Relaxed point defects in Bi24V2O41 (P222)

Each is one defect in a periodic cell, named by the atoms that it adds and removes. Nearby atoms may have rearranged, and its site needn't be the most stable one. Unless it was free, the lattice is the bulk crystal's, which may come from another functional.

One V vacancy (Bi24O41V, net moment 1 μB), relaxed in r2SCAN:
66
Lattice="0 -10.2655 0 -10.2714 -10.2655 0 0 -20.531 -10.322" pbc="T T T"
O -7.561 -37.183 -10.259
Bi -6.76 -32.624 -10.222
Bi -3.1 -28.978 -10.187
O -9.716 -30.151 -9.085
O -0.33 -20.868 -9.099
O -5.077 -28.244 -9.03
O -5.084 -23.097 -9.022
Bi -9.775 -33.908 -8.61
Bi -3.193 -25.318 -8.609
Bi -6.868 -25.897 -8.512
Bi -0.186 -17.152 -8.488
O -7.939 -32.744 -8.405
O -2.017 -28.586 -8.308
O -1.239 -25.631 -7.943
O -8.8 -25.412 -7.876
O -3.651 -20.498 -7.715
O -6.364 -30.661 -7.474
O -2.918 -23.495 -7.391
O -7.195 -27.704 -7.217
Bi -4.771 -22.247 -7.102
Bi -5.263 -28.848 -7.044
Bi -1.761 -20.127 -6.874
Bi -8.31 -31.021 -6.815
O -10.16 -33.279 -6.65
O -10.204 -28.065 -6.526
O -4.1 -26.552 -6.251
O -6.053 -24.567 -6.1
Bi -1.658 -13.393 -5.559
Bi -8.455 -27.598 -5.318
O -7.574 -22.038 -5.291
O -2.583 -18.967 -5.282
V -5.077 -25.633 -5.182
O -2.398 -21.761 -5.247
O -7.884 -19.289 -5.057
Bi -8.294 -23.956 -4.939
Bi -1.854 -17.047 -4.868
O -6.09 -16.408 -4.268
O -4.055 -14.438 -4.148
O -10.068 -23.193 -3.854
O -0.141 -17.874 -3.814
Bi -5.263 -12.178 -3.463
Bi -4.918 -18.766 -3.354
O -7.022 -13.428 -3.194
Bi -1.692 -10.298 -3.156
O -3.155 -17.332 -3.149
Bi -8.379 -20.568 -3.008
O -6.322 -20.631 -2.925
O -3.707 -10.155 -2.67
O -1.428 -15.235 -2.636
O -8.931 -15.419 -2.517
O -1.926 -12.163 -2.064
O -8.302 -18.664 -2.003
Bi -3.337 -15.556 -1.869
Bi -0.167 -13.677 -1.936
Bi -10.158 -17.547 -1.761
Bi -6.999 -15.322 -1.819
O -5.276 -18.071 -1.411
O -4.991 -12.795 -1.446
O -1.308 -8.933 -1.409
O -8.295 -11.408 -1.079
Bi -3.337 -11.972 -0.338
O -2.572 -6.437 -0.171
O -7.439 -14.038 -0.103
Bi -6.79 -8.515 -0.079
O -5.541 -10.469 -0.01
O -2.575 -3.679 -0.032

One interstitial H atom (Bi24HO41V2, charge +1), loosely relaxed in r2SCAN:
68
Lattice="0 -10.2655 0 -10.2714 0 0 0 0 -10.322" pbc="T T T"
O -7.638 -6.46 -10.282
O -2.631 -3.801 -10.28
Bi -3.355 -8.444 -10.16
Bi -6.907 -1.811 -10.151
O -5.136 -0.013 -10.179
O -9.274 -9.269 -9.314
O -0.989 -0.982 -9.309
H -5.127 -10.259 -9.202
O -5.071 -7.692 -8.963
O -5.203 -2.579 -8.954
Bi -0.247 -6.972 -8.491
Bi -6.975 -5.326 -8.549
Bi -3.29 -4.93 -8.545
Bi -10.016 -3.29 -8.487
O -2.075 -8.207 -8.256
O -8.19 -2.056 -8.245
O -1.347 -5.209 -7.791
O -8.918 -5.053 -7.79
O -6.472 -10.175 -7.662
O -3.797 -0.091 -7.668
O -7.197 -7.173 -7.236
O -3.071 -3.087 -7.234
Bi -1.837 -10.009 -7.003
Bi -5.37 -8.384 -6.987
Bi -4.902 -1.876 -6.981
Bi -8.434 -0.252 -7
O -10.201 -7.664 -6.528
O -0.065 -2.597 -6.524
O -4.141 -6.137 -6.165
O -6.133 -4.12 -6.158
Bi -8.446 -6.95 -5.423
Bi -1.822 -3.307 -5.418
O -2.553 -8.9 -5.242
V -5.135 -5.128 -5.168
O -7.724 -1.355 -5.234
O -7.728 -8.896 -5.091
O -2.54 -1.36 -5.09
Bi -1.838 -6.953 -4.909
Bi -8.435 -3.304 -4.898
O -6.136 -6.135 -4.182
O -4.134 -4.121 -4.183
O -0.082 -7.664 -3.807
O -10.195 -2.588 -3.804
Bi -8.449 -9.998 -3.337
Bi -4.887 -8.428 -3.317
Bi -5.384 -1.822 -3.308
Bi -1.822 -0.257 -3.336
O -3.077 -7.173 -3.087
O -7.197 -3.077 -3.076
O -3.769 -10.182 -2.624
O -8.925 -5.205 -2.557
O -1.349 -5.044 -2.557
O -6.502 -0.068 -2.617
O -8.2 -8.185 -2.107
O -2.073 -2.064 -2.102
Bi -10.029 -6.964 -1.848
Bi -3.292 -5.303 -1.803
Bi -6.982 -4.953 -1.8
Bi -0.245 -3.286 -1.843
O -5.194 -7.689 -1.364
O -5.074 -2.562 -1.355
O -0.984 -9.255 -1.012
O -9.299 -0.991 -1.027
Bi -6.907 -8.476 -0.221
Bi -3.36 -1.782 -0.209
O -2.628 -6.434 -0.067
O -7.642 -3.83 -0.057
V 0 -10.257 -0.002

One interstitial H atom (Bi24HO41V2, atomic moments summing to 0.6 μB), loosely relaxed in r2SCAN:
68
Lattice="0 -10.2655 0 -10.2714 0 0 0 0 -10.322" pbc="T T T"
O -7.634 -6.487 -10.303
O -2.636 -3.799 -10.303
Bi -3.438 -8.575 -10.131
Bi -6.835 -1.709 -10.12
O -9.271 -9.298 -9.307
O -0.99 -0.989 -9.301
O -5.093 -7.699 -8.969
O -5.18 -2.587 -8.962
Bi -6.987 -5.336 -8.594
Bi -3.281 -4.95 -8.594
Bi -0.278 -6.992 -8.5
Bi -9.992 -3.296 -8.5
O -2.093 -8.224 -8.224
O -8.181 -2.061 -8.223
O -1.341 -5.214 -7.802
O -8.929 -5.076 -7.803
O -6.509 -10.207 -7.644
O -3.764 -0.083 -7.641
O -7.191 -7.195 -7.249
O -3.078 -3.092 -7.246
Bi -1.806 -10.001 -6.983
Bi -5.384 -8.443 -7.011
Bi -4.883 -1.846 -7.003
Bi -8.469 -0.282 -6.984
O -10.2 -7.665 -6.53
O -0.067 -2.622 -6.529
O -4.142 -6.155 -6.153
O -6.138 -4.137 -6.145
Bi -8.434 -6.949 -5.453
Bi -1.834 -3.333 -5.447
O -2.531 -8.901 -5.223
V -5.135 -5.144 -5.16
O -7.744 -1.379 -5.222
O -7.736 -8.899 -5.096
O -2.531 -1.381 -5.099
Bi -1.827 -6.951 -4.871
Bi -8.443 -3.329 -4.872
O -6.133 -6.151 -4.166
O -4.134 -4.131 -4.177
O -0.065 -7.66 -3.787
O -10.209 -2.619 -3.789
Bi -8.466 -9.993 -3.339
Bi -4.88 -8.437 -3.323
Bi -5.39 -1.839 -3.315
Bi -1.801 -0.288 -3.338
O -3.076 -7.194 -3.078
O -7.197 -3.084 -3.075
O -3.761 -10.2 -2.687
O -6.509 -0.078 -2.68
O -8.93 -5.205 -2.516
O -1.342 -5.076 -2.52
O -8.175 -8.222 -2.093
O -2.099 -2.059 -2.094
Bi -9.987 -6.988 -1.817
Bi -0.286 -3.291 -1.818
Bi -3.284 -5.34 -1.729
Bi -6.987 -4.936 -1.732
O -5.169 -7.697 -1.362
O -5.1 -2.585 -1.357
O -0.979 -9.288 -1.022
O -9.289 -1.007 -1.026
Bi -6.824 -8.568 -0.2
Bi -3.45 -1.712 -0.19
O -2.632 -6.489 -0.021
H -5.138 -5.145 -0.027
O -7.639 -3.793 -0.017
V -10.268 -0.013 -0.003
O -5.128 -0.012 -0.007

One interstitial H atom (Bi48HO82V4, charge -1), relaxed in r2SCAN:
135
Lattice="10.2714 10.2655 0 10.2714 -10.2655 0 0 10.2655 -10.322" pbc="T T T"
O 12.907 3.785 -10.312
O 7.592 6.469 -10.293
O 12.955 14.063 -10.292
O 7.638 16.745 -10.313
Bi 3.447 8.557 -10.127
Bi 13.721 8.561 -10.131
Bi 6.821 11.971 -10.138
Bi 17.096 11.975 -10.135
O 11.257 0.991 -9.302
O 9.283 9.286 -9.3
O 19.558 9.277 -9.299
O 11.264 11.247 -9.303
O 5.102 7.696 -8.963
O 15.372 7.715 -8.958
O 5.171 12.817 -8.962
O 15.439 12.833 -8.967
Bi 13.638 4.953 -8.64
Bi 6.964 5.321 -8.573
Bi 17.18 5.31 -8.642
Bi 13.583 15.21 -8.571
Bi 10.002 3.295 -8.501
Bi 10.586 6.958 -8.498
Bi 9.96 13.571 -8.498
Bi 10.542 17.234 -8.5
O 8.186 2.059 -8.227
O 2.083 8.208 -8.226
O 12.373 8.218 -8.218
O 8.171 12.313 -8.22
O 8.911 5.062 -7.813
O 11.634 5.187 -7.827
O 8.912 15.342 -7.828
O 11.635 15.469 -7.811
O 6.513 10.178 -7.644
O 16.773 10.21 -7.637
O 3.768 10.319 -7.64
O 14.031 10.351 -7.641
O 13.356 3.056 -7.253
O 17.462 7.208 -7.253
O 7.204 7.183 -7.242
O 13.345 13.347 -7.242
Bi 12.078 -0.286 -6.983
Bi 8.464 0.286 -6.984
Bi 15.152 1.824 -6.998
Bi 5.392 8.42 -6.999
Bi 15.666 8.438 -6.994
Bi 12.076 9.995 -6.984
Bi 8.468 10.536 -6.987
Bi 15.158 12.108 -7.002
O 10.203 -2.611 -6.535
O 10.344 2.61 -6.536
O 10.218 7.644 -6.528
O 10.332 12.886 -6.529
O 6.145 4.122 -6.156
O 4.132 6.139 -6.155
O 16.396 4.109 -6.128
O 14.417 6.153 -6.127
Bi 12.117 3.33 -5.475
Bi 18.701 6.937 -5.473
Bi 8.449 6.939 -5.44
Bi 12.099 13.59 -5.442
O 12.797 -1.372 -5.222
O 7.748 1.374 -5.222
V 5.139 5.131 -5.174
O 12.789 8.896 -5.223
O 7.754 11.635 -5.225
O 7.748 -1.371 -5.1
O 12.798 1.373 -5.1
V 15.406 5.131 -5.148
O 7.756 8.896 -5.099
O 12.79 11.634 -5.098
Bi 18.716 3.326 -4.881
Bi 12.097 6.939 -4.88
Bi 12.115 -3.329 -4.847
Bi 8.43 3.331 -4.849
O 4.148 4.112 -4.193
O 14.398 4.125 -4.164
O 16.414 6.141 -4.168
O 6.128 6.155 -4.197
O 10.34 -2.61 -3.786
O 10.202 2.612 -3.786
O 10.328 7.645 -3.795
O 10.212 12.888 -3.793
Bi 15.151 -1.826 -3.325
Bi 8.466 -0.286 -3.339
Bi 12.081 0.287 -3.338
Bi 5.396 1.829 -3.329
Bi 15.658 1.844 -3.322
Bi 15.155 8.424 -3.317
Bi 8.468 9.996 -3.337
Bi 12.077 10.535 -3.335
O 13.355 -3.056 -3.069
O 7.189 3.059 -3.071
O 17.471 3.083 -3.082
O 13.342 7.186 -3.079
O 3.759 -0.086 -2.674
O 14.042 -0.054 -2.683
O 6.505 0.058 -2.684
O 16.784 0.087 -2.682
O 11.632 -5.187 -2.493
O 8.909 -5.062 -2.511
O 11.634 5.065 -2.508
O 8.912 5.189 -2.495
O 8.187 -2.057 -2.096
O 2.101 2.049 -2.104
O 12.359 2.06 -2.096
O 8.171 8.219 -2.103
Bi 10.583 -6.958 -1.825
Bi 10.001 -3.296 -1.821
Bi 10.544 3.297 -1.821
Bi 17.233 4.944 -1.75
Bi 9.959 6.96 -1.824
Bi 13.637 -4.952 -1.68
Bi 6.908 4.957 -1.681
Bi 13.582 5.326 -1.748
O 5.171 -2.569 -1.355
O 15.444 -2.552 -1.362
O 5.103 2.552 -1.364
O 15.378 2.568 -1.356
O 11.257 -0.99 -1.023
O 9.29 0.991 -1.021
O 19.554 0.982 -1.02
O 11.261 9.285 -1.022
Bi 6.824 -1.71 -0.188
Bi 17.093 -1.704 -0.187
Bi 3.451 1.706 -0.192
Bi 13.721 1.711 -0.188
O 7.59 -6.47 -0.031
O 12.906 -3.786 -0.008
V 0.001 0 -0.001
O 5.141 -0.011 0
V 10.273 0 0.001
O 15.408 0.008 0
O 7.638 3.787 -0.011
H 5.136 5.133 0
O 12.953 6.473 -0.028

F in place of one O atom (Bi24FO40V2, charge -1), loosely relaxed in r2SCAN:
67
Lattice="0 -10.2655 0 -10.2714 0 0 0 0 -10.322" pbc="T T T"
O -2.698 -6.466 -10.275
O -2.673 -3.771 -10.252
O -5.157 -0.065 -10.267
O -7.647 -6.566 -10.182
Bi -6.818 -1.775 -10.162
V -0.048 -0.002 -10.248
Bi -3.404 -8.528 -10.04
O -9.313 -9.286 -9.24
O -0.993 -1.022 -9.223
O -5.108 -7.714 -8.894
O -5.167 -2.583 -8.949
Bi -6.943 -5.359 -8.557
Bi -3.293 -4.89 -8.513
Bi -9.936 -3.274 -8.484
Bi -0.275 -6.972 -8.432
O -8.142 -2.032 -8.191
O -2.074 -8.191 -8.149
O -1.334 -5.164 -7.789
O -8.864 -5.035 -7.755
O -6.486 -10.147 -7.604
O -3.751 -0.04 -7.575
O -7.18 -7.168 -7.2
O -3.051 -3.031 -7.218
Bi -4.876 -1.823 -6.988
Bi -1.785 -10.002 -6.902
Bi -5.384 -8.399 -6.912
Bi -8.438 -0.232 -6.943
O -10.176 -7.659 -6.461
O -0.031 -2.552 -6.519
O -4.102 -6.13 -6.136
O -6.071 -4.102 -6.087
Bi -8.434 -6.906 -5.378
Bi -1.764 -3.312 -5.401
O -7.704 -1.325 -5.195
O -7.712 -8.899 -5.066
O -2.43 -8.901 -5.132
V -5.078 -5.135 -5.12
O -2.46 -1.324 -5.07
F -10.196 -5.121 -4.975
Bi -8.461 -3.302 -4.968
Bi -1.719 -6.91 -4.763
O -6.067 -6.164 -4.142
O -4.073 -4.143 -4.124
O -10.18 -2.549 -3.794
O -10.237 -7.657 -3.684
Bi -8.462 -9.98 -3.334
Bi -5.468 -1.915 -3.306
Bi -1.814 -0.199 -3.323
Bi -4.875 -8.424 -3.234
O -7.272 -3.173 -3.051
O -3.06 -7.211 -2.987
O -3.784 -10.232 -2.67
O -6.539 -0.164 -2.614
O -1.269 -5.06 -2.391
O -2.075 -2.045 -2.078
O -8.071 -8.263 -2.042
Bi -9.734 -6.828 -1.764
Bi -0.284 -3.158 -1.806
Bi -3.266 -5.319 -1.702
Bi -7.103 -5.08 -1.746
O -5.161 -7.749 -1.257
O -5.098 -2.581 -1.333
O -9.385 -0.997 -1.001
O -1.09 -9.292 -0.878
Bi -3.466 -1.687 -0.168
Bi -6.787 -8.64 -0.083
O -7.673 -3.855 -0.006

F in place of one O atom (Bi24FO40V2, atomic moments summing to 0.7 μB), loosely relaxed in r2SCAN:
67
Lattice="0 -10.2655 0 -10.2714 0 0 0 0 -10.322" pbc="T T T"
V -10.224 -10.185 -10.287
O -2.671 -6.472 -10.306
O -7.605 -3.843 -10.298
O -2.663 -3.777 -10.271
O -5.141 -0.037 -10.272
O -7.593 -6.532 -10.177
Bi -6.803 -1.745 -10.114
Bi -3.407 -8.525 -10.049
O -1.04 -0.842 -9.349
O -9.184 -9.341 -9.224
O -5.079 -7.715 -8.905
O -5.152 -2.576 -8.931
Bi -6.924 -5.353 -8.515
Bi -3.283 -4.889 -8.53
Bi -9.915 -3.279 -8.465
Bi -0.264 -6.941 -8.406
O -2.072 -8.172 -8.157
O -8.128 -2.056 -8.158
O -1.328 -5.169 -7.771
O -8.874 -5.043 -7.761
O -6.465 -10.175 -7.589
O -3.739 -0.047 -7.618
O -7.167 -7.18 -7.185
O -3.026 -3.047 -7.242
Bi -4.838 -1.827 -6.966
Bi -1.781 -9.989 -6.941
Bi -5.353 -8.421 -6.924
Bi -8.414 -0.245 -6.915
O -10.173 -7.665 -6.458
O -0.029 -2.561 -6.512
O -4.128 -6.141 -6.106
O -6.087 -4.103 -6.067
Bi -8.412 -6.933 -5.376
Bi -1.759 -3.342 -5.409
O -2.49 -8.912 -5.177
O -7.694 -1.341 -5.16
V -5.095 -5.13 -5.091
O -2.501 -1.357 -5.109
O -7.715 -8.922 -5.048
F -10.182 -5.171 -4.922
Bi -8.46 -3.317 -4.936
Bi -1.77 -6.915 -4.815
O -6.082 -6.139 -4.088
O -4.072 -4.134 -4.118
O -10.207 -2.568 -3.787
O -0.09 -7.763 -3.693
Bi -1.84 -0.229 -3.407
Bi -8.461 -10.038 -3.337
Bi -4.864 -8.419 -3.257
Bi -5.476 -1.898 -3.287
O -3.048 -7.206 -3.001
O -7.278 -3.163 -3.02
O -3.778 -10.22 -2.677
O -6.535 -0.127 -2.597
O -1.329 -5.046 -2.42
O -2.096 -2.023 -2.08
O -8.197 -8.269 -2.019
Bi -0.353 -3.188 -1.804
Bi -10.028 -7.158 -1.719
Bi -3.308 -5.319 -1.713
Bi -7.123 -5.056 -1.699
O -5.157 -7.72 -1.284
O -5.118 -2.578 -1.314
O -0.81 -8.985 -0.963
O -9.337 -0.964 -0.999
Bi -3.479 -1.686 -0.159
Bi -6.774 -8.616 -0.106

F in place of one O atom (Bi24FO40V2, charge +1), loosely relaxed in r2SCAN:
67
Lattice="0 -10.2655 0 -10.2714 0 0 0 0 -10.322" pbc="T T T"
V -0.002 -10.236 -10.32
O -2.688 -6.462 -10.31
O -5.132 -0.042 -10.303
Bi -3.449 -8.54 -10.176
O -2.662 -3.791 -10.245
Bi -6.777 -1.688 -10.161
O -9.277 -9.239 -9.326
O -0.988 -0.937 -9.271
O -5.141 -7.748 -8.976
O -5.189 -2.614 -8.959
Bi -7.051 -5.207 -8.759
Bi -0.36 -6.961 -8.499
Bi -3.337 -4.928 -8.537
Bi -10.068 -3.246 -8.515
O -8.206 -2.098 -8.26
O -2.175 -8.208 -8.204
O -8.975 -5.067 -7.944
O -6.551 -10.222 -7.692
O -1.402 -5.198 -7.75
O -3.841 -0.047 -7.54
F -7.275 -7.243 -7.255
O -3.089 -3.06 -7.215
Bi -5.286 -8.597 -7.056
Bi -4.949 -1.924 -6.978
Bi -8.505 -0.319 -7.013
Bi -1.84 -9.963 -6.947
O -10.27 -7.673 -6.538
O -0.068 -2.601 -6.528
O -6.056 -4.125 -6.202
O -4.102 -6.208 -6.073
Bi -1.82 -3.292 -5.418
Bi -8.623 -7.032 -5.282
O -7.723 -1.4 -5.273
O -2.588 -8.864 -5.204
V -5.133 -5.155 -5.162
O -7.837 -8.95 -5.117
O -2.514 -1.345 -5.059
Bi -1.923 -6.894 -4.88
Bi -8.418 -3.349 -4.919
O -6.189 -6.114 -4.187
O -4.146 -4.155 -4.157
O -0.051 -7.603 -3.824
O -10.161 -2.62 -3.813
Bi -8.442 -10.098 -3.335
Bi -4.874 -8.439 -3.323
Bi -5.32 -1.851 -3.321
Bi -1.787 -0.241 -3.31
O -3.08 -7.176 -3.054
O -7.158 -3.094 -3.128
O -6.471 -0.106 -2.698
O -3.748 -10.186 -2.65
O -8.86 -5.251 -2.619
O -1.327 -5.052 -2.486
O -8.168 -8.257 -2.16
O -2.04 -2.038 -2.076
Bi -6.909 -4.965 -1.881
Bi -9.92 -6.99 -1.819
Bi -0.235 -3.272 -1.838
Bi -3.268 -5.295 -1.717
O -5.175 -7.709 -1.361
O -5.062 -2.579 -1.356
O -0.988 -9.245 -1.022
O -9.305 -0.975 -1.021
Bi -6.833 -8.567 -0.205
Bi -3.416 -1.709 -0.175
O -7.632 -6.493 -0.054
O -7.545 -3.82 -0.104

Se in place of one V atom (Bi24O41SeV, charge +1), loosely relaxed in r2SCAN:
67
Lattice="0 -10.2655 0 -10.2714 0 0 0 0 -10.322" pbc="T T T"
O -7.596 -6.47 -10.314
O -2.678 -3.794 -10.314
Bi -3.477 -8.554 -10.107
Bi -6.796 -1.709 -10.104
O -9.325 -9.308 -9.349
O -0.942 -0.957 -9.344
O -5.121 -7.697 -8.967
O -5.151 -2.566 -8.964
Bi -6.953 -5.353 -8.577
Bi -3.318 -4.911 -8.578
Bi -0.332 -6.937 -8.482
Bi -9.937 -3.327 -8.482
O -2.1 -8.204 -8.214
O -8.17 -2.061 -8.211
O -1.373 -5.181 -7.781
O -8.899 -5.083 -7.78
O -6.507 -10.216 -7.635
O -3.764 -0.049 -7.637
O -7.225 -7.214 -7.275
O -3.047 -3.05 -7.275
Bi -5.406 -8.436 -6.998
Bi -4.864 -1.827 -6.996
Bi -1.824 -9.949 -6.935
Bi -8.448 -0.314 -6.935
O -10.224 -7.645 -6.53
O -0.047 -2.616 -6.531
O -4.137 -6.147 -6.145
O -6.136 -4.122 -6.145
Bi -8.444 -6.926 -5.472
Bi -1.828 -3.337 -5.473
O -2.551 -8.879 -5.203
V -5.136 -5.133 -5.161
O -7.723 -1.384 -5.202
O -7.723 -8.882 -5.12
O -2.549 -1.381 -5.123
Bi -1.831 -6.922 -4.849
Bi -8.444 -3.34 -4.849
O -6.139 -6.143 -4.177
O -4.134 -4.118 -4.18
O -0.051 -7.644 -3.792
O -10.225 -2.619 -3.793
Bi -8.448 -9.951 -3.387
Bi -1.825 -0.313 -3.388
Bi -4.866 -8.434 -3.328
Bi -5.406 -1.827 -3.324
O -3.05 -7.212 -3.05
O -7.225 -3.049 -3.047
O -3.764 -10.211 -2.689
O -6.508 -0.051 -2.686
O -8.9 -5.179 -2.541
O -1.375 -5.085 -2.541
O -8.172 -8.202 -2.113
O -2.103 -2.062 -2.113
Bi -9.94 -6.935 -1.84
Bi -0.335 -3.328 -1.841
Bi -3.322 -5.353 -1.745
Bi -6.954 -4.91 -1.744
O -5.152 -7.695 -1.358
O -5.119 -2.567 -1.356
O -0.947 -9.314 -0.98
O -9.323 -0.957 -0.978
Bi -6.797 -8.552 -0.218
Bi -3.475 -1.711 -0.215
O -2.68 -6.472 -0.011
O -7.595 -3.791 -0.008
Se -10.269 -0.002 -0.003
O -5.135 -0.001 -0.003

Se in place of one V atom (Bi24O41SeV, charge -1), loosely relaxed in r2SCAN:
67
Lattice="0 -10.2655 0 -10.2714 0 0 0 0 -10.322" pbc="T T T"
O -7.59 -3.888 -10.272
O -5.154 -0.027 -10.279
V -0.039 -0.031 -10.278
O -7.663 -6.597 -10.186
Bi -6.779 -1.829 -10.225
Bi -3.515 -8.522 -10.112
O -1.025 -1.008 -9.274
O -9.374 -9.291 -9.228
O -5.052 -2.56 -9.061
O -5.152 -7.685 -8.91
Bi -3.229 -4.814 -8.665
Bi -6.903 -5.373 -8.575
Bi -9.788 -3.239 -8.583
Bi -0.191 -6.919 -8.384
O -2.088 -8.059 -8.261
O -8.006 -1.997 -8.223
O -1.272 -5.076 -7.908
O -8.818 -5.006 -7.758
O -3.692 -10.188 -7.726
O -6.449 -10.078 -7.498
O -2.934 -2.947 -7.398
Bi -4.76 -1.744 -7.119
Bi -1.734 -9.832 -7.022
Bi -5.275 -8.371 -6.92
O -7.062 -7.076 -6.941
Bi -8.406 -0.282 -6.891
O -10.168 -2.528 -6.609
O -0.005 -7.629 -6.43
O -3.97 -5.877 -6.273
O -5.914 -3.983 -6.302
Bi -1.73 -3.26 -5.597
O -2.564 -8.823 -5.267
Se -5.026 -4.998 -5.226
O -7.673 -1.443 -5.188
O -2.434 -1.303 -5.242
Bi -8.345 -6.984 -5.137
O -7.906 -9.024 -4.955
Bi -8.398 -3.398 -4.976
Bi -1.825 -6.896 -4.818
O -3.955 -3.871 -4.464
O -10.111 -2.721 -3.845
O -0.215 -7.761 -3.629
O -6.71 -6.74 -3.585
Bi -5.464 -1.807 -3.399
Bi -1.917 -0.231 -3.406
Bi -5.159 -8.348 -3.303
Bi -8.632 -10.135 -3.199
O -3.359 -7.054 -3.21
O -7.098 -3.333 -3.198
O -3.85 -0.033 -2.674
O -1.438 -5.114 -2.596
O -6.668 -0.204 -2.554
O -9.016 -5.339 -2.393
O -2.067 -2.102 -2.266
Bi -0.325 -3.372 -1.886
O -8.433 -8.456 -1.846
Bi -7.005 -5.197 -1.82
Bi -3.39 -5.234 -1.816
Bi -10.131 -7.1 -1.664
O -5.064 -2.586 -1.46
O -5.292 -7.773 -1.276
O -1.049 -9.344 -0.997
O -9.318 -1.068 -0.933
Bi -3.428 -1.636 -0.367
Bi -6.892 -8.679 -0.056
O -2.801 -6.43 -0.148
O -2.603 -3.736 -0.119

Se in place of one V atom (Bi24O41SeV, atomic moments summing to 0.8 μB), loosely relaxed in r2SCAN:
67
Lattice="0 -10.2655 0 -10.2714 0 0 0 0 -10.322" pbc="T T T"
O -7.594 -6.473 -10.281
Bi -6.807 -1.706 -10.194
Bi -3.451 -8.555 -10.067
O -0.876 -0.991 -9.413
O -9.489 -9.121 -8.978
O -5.18 -2.541 -9.006
O -5.119 -7.693 -8.939
Bi -6.948 -5.32 -8.566
Bi -3.293 -4.902 -8.575
Bi -0.304 -6.966 -8.465
Bi -9.955 -3.292 -8.535
O -8.194 -1.985 -8.287
O -2.134 -8.138 -8.162
O -1.362 -5.118 -7.768
O -8.874 -5.018 -7.774
O -3.762 -0.014 -7.655
O -6.52 -10.154 -7.637
O -3.07 -3.008 -7.303
O -7.201 -7.154 -7.225
Bi -4.886 -1.785 -7.051
Bi -1.807 -9.937 -6.961
Bi -5.408 -8.402 -6.959
Bi -8.472 -0.27 -6.961
O -0.047 -2.578 -6.578
O -10.232 -7.594 -6.476
O -4.139 -6.132 -6.157
O -6.129 -4.106 -6.138
Bi -1.81 -3.324 -5.523
Bi -8.43 -6.92 -5.416
O -2.51 -8.897 -5.19
V -5.134 -5.131 -5.162
O -7.697 -1.402 -5.222
O -7.698 -8.863 -5.091
O -2.507 -1.363 -5.14
Bi -8.431 -3.344 -4.902
Bi -1.815 -6.935 -4.804
O -6.134 -6.152 -4.184
O -4.133 -4.132 -4.171
O -10.234 -2.667 -3.844
O -0.056 -7.683 -3.746
Bi -8.473 -9.996 -3.363
Bi -5.412 -1.862 -3.365
Bi -1.812 -0.322 -3.367
Bi -4.892 -8.473 -3.277
O -7.203 -3.114 -3.091
O -3.077 -7.253 -3.026
O -3.766 -10.243 -2.68
O -6.524 -0.112 -2.681
O -1.372 -5.146 -2.565
O -8.884 -5.247 -2.539
O -2.14 -2.123 -2.168
O -8.201 -8.278 -2.035
Bi -0.318 -3.303 -1.858
Bi -9.964 -6.975 -1.788
Bi -3.303 -5.361 -1.756
Bi -6.955 -4.95 -1.753
O -5.115 -2.568 -1.384
O -5.188 -7.718 -1.321
O -9.491 -1.146 -1.324
O -0.885 -9.288 -0.901
Bi -3.449 -1.707 -0.257
Bi -6.812 -8.559 -0.131
O -2.684 -6.476 -0.01
O -7.586 -3.793 -0.035
O -2.678 -3.788 -0.001
Se -10.088 -0.004 0
O -5.144 0.001 -0.004

S in place of one V atom (Bi24O41SV, charge +1), loosely relaxed in r2SCAN:
67
Lattice="0 -10.2655 0 -10.2714 0 0 0 0 -10.322" pbc="T T T"
O -7.612 -6.475 -10.314
O -2.661 -3.789 -10.314
Bi -3.471 -8.555 -10.102
Bi -6.8 -1.709 -10.1
O -9.424 -9.409 -9.464
O -0.846 -0.854 -9.462
O -5.124 -7.703 -8.974
O -5.149 -2.561 -8.97
Bi -6.961 -5.356 -8.58
Bi -3.31 -4.91 -8.58
Bi -0.345 -6.95 -8.486
Bi -9.925 -3.313 -8.489
O -2.135 -8.177 -8.189
O -8.138 -2.086 -8.189
O -1.361 -5.181 -7.795
O -8.911 -5.084 -7.795
O -6.502 -10.218 -7.645
O -3.77 -0.048 -7.645
O -7.232 -7.223 -7.281
O -3.039 -3.042 -7.281
Bi -5.4 -8.437 -7.001
Bi -4.871 -1.828 -6.998
Bi -1.828 -9.944 -6.947
Bi -8.444 -0.32 -6.947
O -10.226 -7.662 -6.534
O -0.043 -2.6 -6.535
O -4.136 -6.148 -6.145
O -6.139 -4.124 -6.145
Bi -8.447 -6.938 -5.472
Bi -1.823 -3.325 -5.473
O -2.534 -8.895 -5.199
V -5.136 -5.133 -5.161
O -7.739 -1.369 -5.199
O -7.739 -8.898 -5.124
O -2.53 -1.364 -5.127
Bi -1.827 -6.934 -4.851
Bi -8.447 -3.327 -4.848
O -6.142 -6.142 -4.177
O -4.132 -4.118 -4.183
O -0.048 -7.661 -3.789
O -10.228 -2.603 -3.789
Bi -8.444 -9.948 -3.375
Bi -1.827 -0.316 -3.375
Bi -4.873 -8.432 -3.325
Bi -5.398 -1.827 -3.32
O -3.045 -7.217 -3.046
O -7.23 -3.042 -3.041
O -3.768 -10.21 -2.681
O -6.504 -0.05 -2.676
O -8.914 -5.178 -2.525
O -1.363 -5.086 -2.526
O -8.138 -8.177 -2.138
O -2.137 -2.086 -2.138
Bi -9.928 -6.951 -1.836
Bi -0.349 -3.313 -1.835
Bi -3.314 -5.352 -1.743
Bi -6.963 -4.91 -1.741
O -5.151 -7.701 -1.352
O -5.119 -2.562 -1.348
O -0.85 -9.417 -0.86
O -9.418 -0.852 -0.866
Bi -6.802 -8.554 -0.223
Bi -3.469 -1.709 -0.219
O -2.667 -6.475 -0.01
O -7.61 -3.787 -0.007
S -10.268 -0.003 -0.002
O -5.134 -0.001 -0.003
